Trigonal BaSrTiMnSe6 from first principles

This crystal was modelled from Ba2TiMnSe6 (P-3m1; itself a constructed crystal) by replacing 50% of the Ba by Sr in an ordered pattern.

Method
The geometry is from PBEsol (VASP, 520 eV cutoff) under symmetry constraints. Single-point runs followed with the hybrid HSE06 (VASP).

Computing times, on virtual CPUs of a shared Intel Xeon server
Method | k-points | One run
PBEsol (VASP) | 6×6×6 | not given
TM (VASP) | 6×6×6 | not given
LAK (VASP) | 6×6×6 | not given
HSE06 (VASP) | 6×6×6 | not given
PBEsol+DMFT (w2dynamics) | 6×6×6 | 14 min on 8 CPUs
One run is the wall time to compute the 10-atom cell from scratch, at fixed geometry with those k-points, plus any analysis of its bands, orbitals and charges, which differs between methods. HSE06 (VASP) takes its exact exchange from every second k-point along each axis. DMFT's k-points and times are for primitive cells, which can have fewer atoms, and one run covers its bands and all the iterations of its loop.

A machine-learned potential finds that this structure, once disturbed, distorts and gains at least 18 meV per atom. The formation energy's elemental references include antiferromagnetic fcc Mn. The anisotropy is the energy with the spins across an axis, as a mean over such directions, less that with them along it. Here that axis is the crystal's main axis of symmetry. It is the spin-orbit part alone, with no dipolar or shape energy, for a perfectly ordered crystal at 0 K, from the magnetic force theorem on a finer k-mesh than the one listed (in the first method, 11×11×11). In tests on 17 metals, PBEsol gave the measured sign for 16, but came within a factor of two for only 10. A semiconductor whose gap it closes can get the wrong sign, as MnTe did. HSE06 tends to make a metal's bands too wide and its moments too large, so a GGA is often nearer to measurement. The spins were started parallel, and another order may lie lower.

Properties
Formation energy (eV/atom): PBEsol gives −1.257
Spin moment per atom (μB): PBEsol gives 0.28, HSE06 gives 0.30
Volume per atom (Å³): PBEsol gives 23.76
Magnetocrystalline anisotropy (positive for an easy axis), in meV/atom: PBEsol gives 0.034

It has no band gap in PBEsol, and the states at the Fermi level are mainly Se p. It has none in HSE06 either. LAK in the program VASP disagrees on the volume per atom, giving 26.80 Å³. Dynamical mean-field theory (PBEsol+DMFT in w2dynamics; U = 6 eV and J = 0.76 eV on Mn d; U = 3.7 eV and J = 0.57 eV on Ti d; a static U of 3 eV on Se p) describes the paramagnet at 600 K. Such results depend on U and J, and some true Mott insulators stay metals. The paramagnet is a metal whose carriers scatter strongly off the large moments of Mn, so no mass enhancement is given. It has unscreened d moments of up to 3.0 μB.

Stability
At 0 K, the machine-learned potential PET-OMat-S finds it unstable, with imaginary vibration at the zone centre (down to 49i cm⁻¹).

Structure
The crystal is trigonal (P3m1). Its primitive cell in POSCAR format:
BaSrTiMnSe6
1.0
6.8598 0 0
-3.4299 5.9408 0
0 0 5.8291
Ti Mn Se Sr Ba
1 1 6 1 1
Direct
0 0 0.5021
0 0 0.0023
0.3406 0.1703 0.7647
0.6602 0.8301 0.2415
0.8297 0.1703 0.7647
0.1699 0.8301 0.2415
0.8297 0.6594 0.7647
0.1699 0.3398 0.2415
0.6667 0.3333 0.2179
0.3333 0.6667 0.7591